Relaxed structures from a DFT study of a vacancy of Ga next to a vacancy of P in GaP (F-43m)

They can include metastable forms and reference structures, such as a clean host or a free molecule. Learned potentials proposed many of the starting structures, and made any amorphous part.

A periodic cell (127 Ga and 127 P atoms, charge -2), relaxed in r2SCAN:
254
Lattice="-10.9039 10.9039 10.9039 10.9039 -10.9039 10.9039 10.9039 10.9039 -10.9039" pbc="T T T"
Ga 10.971 8.259 -8.258
P 6.822 6.823 -6.823
P 12.257 6.833 -6.833
P 9.544 9.549 -6.849
Ga 5.47 5.46 -5.46
Ga 10.915 5.467 -5.467
Ga 8.199 8.2 -5.48
Ga 5.462 10.915 -5.461
Ga 16.352 5.448 -5.447
P 6.842 4.102 -4.101
P 12.265 4.092 -4.091
P 17.709 4.08 -4.079
P 4.094 6.812 -4.091
P 9.547 6.826 -4.099
P 14.989 6.815 -4.088
P 6.818 9.54 -4.096
P 4.089 12.268 -4.088
P 9.538 12.266 -4.101
Ga 5.475 2.749 -2.748
Ga 10.908 2.726 -2.726
Ga 16.36 2.702 -2.702
Ga 2.752 5.45 -2.705
Ga 8.194 5.464 -2.732
Ga 13.63 5.45 -2.723
Ga 5.461 8.179 -2.73
Ga 10.909 8.185 -2.736
Ga 2.727 10.908 -2.721
Ga 8.179 10.908 -2.736
Ga 5.447 13.64 -2.725
Ga 2.699 16.389 -2.697
P 6.811 1.362 -1.361
P 12.27 1.361 -1.361
P 17.724 1.354 -1.353
P 4.074 4.04 -1.372
P 9.546 4.091 -1.36
P 14.99 4.088 -1.358
P 1.362 6.805 -1.362
P 6.808 6.801 -1.363
P 12.265 6.819 -1.362
P 4.091 9.538 -1.361
P 9.536 9.538 -1.365
P 6.813 12.267 -1.365
P 4.085 15.002 -1.363
P 1.355 17.76 -1.351
Ga 2.64 2.415 -0.308
Ga 5.451 -0.019 0.019
Ga 10.905 -0.002 0.002
Ga 16.369 -0.007 0.008
Ga 8.176 2.721 -0.006
Ga 13.631 2.73 0.015
Ga 0.032 5.406 0.009
Ga 5.432 5.419 -0.011
Ga 16.349 5.445 0.019
Ga 10.906 5.456 0.007
Ga 2.726 8.169 -0.002
Ga 8.174 8.171 0.001
Ga -0.003 10.905 0.003
Ga 5.455 10.903 0.003
Ga 10.901 10.901 -0.001
Ga 2.723 13.641 0.002
Ga 8.177 13.629 0.001
Ga 19.109 2.627 0.101
P 1.244 -1.231 1.231
P 20.565 1.232 1.222
P 1.38 3.92 1.228
P 4.04 1.326 1.321
P 6.827 -1.374 1.374
P 12.269 -1.366 1.366
P 17.739 -1.358 1.358
P 9.544 1.364 1.365
P 14.993 1.364 1.369
P 6.807 4.077 1.358
P 12.27 4.107 1.383
P 17.713 4.086 1.362
P -1.355 6.786 1.357
P 4.077 6.788 1.352
P 9.541 6.817 1.373
P 1.359 9.534 1.361
P 6.814 9.534 1.37
P -1.368 12.269 1.366
P 4.088 12.267 1.363
P 9.539 12.263 1.367
P 1.362 15.005 1.358
P 6.814 14.991 1.363
Ga 19.151 0.066 2.648
Ga -0.073 2.642 2.634
Ga 2.698 5.344 2.631
Ga 5.441 -2.731 2.731
Ga 10.903 -2.727 2.727
Ga 16.378 -2.708 2.708
Ga 2.658 -0.087 2.658
Ga 8.177 -0.002 2.729
Ga 13.633 0.003 2.731
Ga 5.404 2.7 2.677
Ga 10.902 2.731 2.731
Ga 16.359 2.731 2.738
Ga -2.731 5.434 2.734
Ga 8.168 5.444 2.724
Ga -0.002 8.156 2.721
Ga 5.441 8.157 2.72
Ga 10.902 8.183 2.748
Ga -2.73 10.904 2.734
Ga 2.722 10.899 2.723
Ga 8.185 10.895 2.741
Ga 0.006 13.64 2.719
Ga 5.451 13.631 2.731
Ga -2.705 16.384 2.704
Ga 2.726 16.373 2.727
Ga 13.622 5.485 2.765
P 1.355 1.351 4.048
P 1.367 6.758 4.039
P 6.816 -4.094 4.094
P 12.272 -4.091 4.091
P 4.086 -1.358 4.082
P 9.543 -1.365 4.096
P 14.998 -1.363 4.088
P 6.796 1.363 4.07
P 12.267 1.366 4.095
P 17.728 1.355 4.074
P -1.348 4.073 4.066
P 4.074 4.067 4.066
P 9.541 4.094 4.092
P 14.987 4.1 4.102
P -4.092 6.816 4.094
P 6.812 6.81 4.088
P 12.271 6.866 4.146
P -1.363 9.531 4.087
P 4.081 9.529 4.08
P 9.549 9.547 4.119
P -4.096 12.267 4.103
P 1.362 12.266 4.086
P 6.811 12.258 4.096
P -1.357 15.003 4.079
P 4.085 14.992 4.089
Ga 10.895 -5.446 5.446
Ga 2.726 -2.726 5.435
Ga -0.002 0.002 5.415
Ga 5.443 -0.008 5.441
Ga -2.728 2.73 5.431
Ga 2.699 2.697 5.419
Ga 8.162 2.726 5.439
Ga -0.011 5.436 5.433
Ga 5.436 5.436 5.432
Ga 2.718 8.139 5.419
Ga 0.002 10.897 5.448
Ga -2.71 13.636 5.441
Ga 8.175 -2.729 5.456
Ga 13.638 -2.722 5.454
Ga 10.904 0.003 5.458
Ga 13.624 2.737 5.464
Ga -5.467 5.472 5.468
Ga 10.893 5.471 5.468
Ga -2.736 8.18 5.46
Ga 8.173 8.171 5.47
Ga -5.472 10.916 5.486
Ga 5.445 10.886 5.459
Ga 2.726 13.628 5.454
Ga 8.17 13.623 5.465
P 12.293 -6.81 6.811
P 9.538 -4.095 6.825
P 1.362 -1.358 6.803
P 6.814 -1.362 6.817
P 12.268 -1.364 6.82
P 4.084 1.364 6.806
P 9.533 1.366 6.812
P -4.092 4.095 6.812
P 1.359 4.08 6.803
P 6.811 4.092 6.809
P 12.263 4.101 6.824
P -6.83 6.838 6.838
P -1.363 6.812 6.81
P 4.083 6.802 6.805
P 9.556 6.838 6.832
P -4.097 9.546 6.828
P 1.366 9.521 6.798
P 6.81 9.542 6.818
P 9.513 12.221 6.84
P -1.358 12.265 6.813
P 4.086 12.262 6.816
P -6.83 12.276 6.865
Ga 10.747 -8.036 8.037
Ga 8.17 -5.464 8.185
Ga 5.451 -2.73 8.177
Ga 10.908 -2.73 8.185
Ga 2.723 -0.002 8.167
Ga 8.177 -0.001 8.18
Ga -0.009 2.724 8.166
Ga 5.447 2.725 8.169
Ga 10.895 2.738 8.18
Ga 2.72 5.44 8.167
Ga -2.742 5.465 8.178
Ga 8.175 5.473 8.175
Ga -5.499 8.227 8.205
Ga -0.002 8.173 8.174
Ga 5.455 8.166 8.173
Ga -2.728 10.91 8.184
Ga 2.727 10.889 8.175
Ga 10.831 8.27 8.262
Ga 8.206 10.803 8.277
Ga -8.264 11.211 8.49
P 4.088 -1.363 9.541
P 9.539 -1.367 9.545
P 1.358 1.362 9.537
P 6.813 1.365 9.541
P 12.262 1.367 9.543
P -1.371 4.092 9.538
P 4.089 4.088 9.54
P 9.538 4.101 9.542
P -4.108 6.834 9.542
P 1.363 6.809 9.538
P 6.824 6.83 9.549
P -1.36 9.539 9.541
P 4.09 9.535 9.54
P 9.513 -6.839 9.587
P 6.81 -4.095 9.55
P -6.863 9.583 9.578
P 9.661 9.682 9.672
Ga 8.247 8.256 10.838
Ga 2.722 -2.722 10.909
Ga 8.185 -2.741 10.913
Ga 5.455 -0.003 10.905
Ga 2.727 2.721 10.9
Ga 8.179 2.736 10.901
Ga 0 5.447 10.902
Ga -5.461 5.463 10.912
Ga 5.462 5.462 10.894
Ga 10.902 5.489 10.902
Ga -2.727 8.175 10.906
Ga 2.73 8.173 10.901
Ga -8.246 8.246 10.991
P 4.081 -4.079 12.279
P 1.359 -1.36 12.275
P 6.814 -1.369 12.274
P 4.091 1.362 12.27
P 1.364 4.084 12.268
P 6.818 4.097 12.268
P -6.818 6.822 12.262
P -1.361 6.808 12.269
P 4.094 6.816 12.268
P 9.544 6.849 12.259
Ga 2.726 0.002 13.639
Ga 0.004 2.719 13.634
Ga 5.46 2.73 13.629
Ga -2.729 5.448 13.634
Ga 2.734 5.451 13.626
Ga 5.441 -2.719 13.651
P 4.077 -1.351 15.02
P 1.362 1.362 15.003
P -1.365 4.079 14.999
P 4.094 4.091 14.996
Ga 0.032 -0.009 16.402
Ga 2.752 2.706 16.358
Ga 2.698 -2.631 16.464
P 1.38 -1.228 17.889
